Relaxed point defects in Pd30Zn4As (Amm2)

Each is one defect in a periodic cell, named by the atoms that it adds and removes. Nearby atoms may have rearranged, and its site needn't be the most stable one. Unless it was free, the lattice is the bulk crystal's, which may come from another functional.

One interstitial C atom (As3CPd90Zn12, net moment 5.5 μB), relaxed in r2SCAN with the lattice free:
106
Lattice="0 -11.6371 0 0 17.4556 -4.3535 31.0897 0 0" pbc="T T T"
Pd 0 5.763 -4.26
Pd 8.951 5.817 -4.274
Pd 22.138 5.817 -4.274
Pd 13.319 7.755 -4.269
Pd 17.77 7.755 -4.269
Pd 0 9.747 -4.26
Pd 8.951 9.694 -4.274
Pd 22.138 9.694 -4.274
Pd 13.319 11.633 -4.27
Pd 17.77 11.633 -4.27
Pd 0 13.574 -4.313
Pd 8.958 13.574 -4.281
Pd 22.131 13.574 -4.281
Pd 13.319 15.514 -4.27
Pd 17.77 15.514 -4.27
Pd 4.608 7.755 -4.211
Pd 26.481 7.755 -4.211
Pd 4.621 11.642 -4.222
Pd 26.468 11.642 -4.222
Pd 4.621 15.505 -4.222
Pd 26.468 15.505 -4.222
Pd 1.921 3.889 -3.369
Pd 10.648 3.877 -3.435
Pd 20.441 3.877 -3.435
Pd 29.168 3.889 -3.369
Pd 6.327 5.816 -3.402
Pd 15.544 5.816 -3.425
Pd 24.762 5.816 -3.402
Pd 1.808 7.755 -3.367
Pd 10.644 7.755 -3.432
Pd 20.445 7.755 -3.432
Pd 29.281 7.755 -3.367
Pd 6.327 9.694 -3.402
Pd 15.544 9.695 -3.425
Pd 24.762 9.694 -3.402
Pd 1.921 11.621 -3.369
Pd 10.648 11.634 -3.435
Pd 20.441 11.634 -3.435
Pd 29.168 11.621 -3.369
Pd 6.351 13.574 -3.414
Pd 15.544 13.574 -3.423
Pd 24.738 13.574 -3.414
Pd 12.38 1.937 -2.559
Pd 18.709 1.937 -2.559
Pd 12.38 5.816 -2.559
Pd 18.709 5.816 -2.559
Pd 12.38 9.695 -2.559
Pd 18.709 9.695 -2.559
Pd 8.07 -0.002 -2.511
Pd 23.019 -0.002 -2.511
Pd 3.828 1.937 -2.456
Pd 27.261 1.937 -2.456
Pd 8.07 3.876 -2.511
Pd 23.019 3.876 -2.511
Pd 3.783 5.833 -2.463
Pd 27.306 5.833 -2.463
Pd 8.063 7.755 -2.512
Pd 23.026 7.755 -2.512
Pd 3.783 9.678 -2.463
Pd 27.306 9.678 -2.463
Pd 14.166 -3.882 -1.702
Pd 16.923 -3.882 -1.702
Zn 9.809 -1.942 -1.68
Zn 21.28 -1.942 -1.68
Pd 14.166 -0.003 -1.702
Pd 16.923 -0.003 -1.702
Pd 1.276 1.937 -1.704
Zn 9.805 1.937 -1.679
Zn 21.284 1.937 -1.679
Pd 29.813 1.937 -1.704
Pd 14.166 3.876 -1.702
Pd 16.923 3.876 -1.702
Zn 9.809 5.815 -1.68
Zn 21.28 5.815 -1.68
Zn 5.46 -3.882 -1.624
Zn 25.629 -3.882 -1.624
Pd 1.247 -1.917 -1.626
Pd 29.842 -1.917 -1.626
Zn 5.474 -0.008 -1.633
Zn 25.615 -0.008 -1.633
Zn 5.474 3.881 -1.633
Zn 25.615 3.881 -1.633
Pd 1.247 5.79 -1.626
Pd 29.842 5.79 -1.626
As 15.544 -5.821 -0.867
As 15.544 -1.943 -0.867
As 15.544 1.937 -0.865
Pd 11.513 -7.762 -0.828
Pd 19.576 -7.762 -0.828
Pd 7.2 -5.825 -0.811
Pd 23.889 -5.825 -0.811
Pd 11.517 -3.882 -0.828
Pd 19.572 -3.882 -0.828
Pd 7.2 -1.939 -0.811
Pd 23.889 -1.939 -0.811
Pd 11.513 -0.002 -0.828
Pd 19.576 -0.002 -0.828
Pd 7.192 1.937 -0.81
Pd 23.897 1.937 -0.81
Pd 2.915 -7.755 -0.725
Pd 28.174 -7.755 -0.725
Pd 2.856 -3.882 -0.702
Pd 28.233 -3.882 -0.702
Pd 2.915 -0.009 -0.725
Pd 28.174 -0.009 -0.725
C 0 -9.7 -0.074
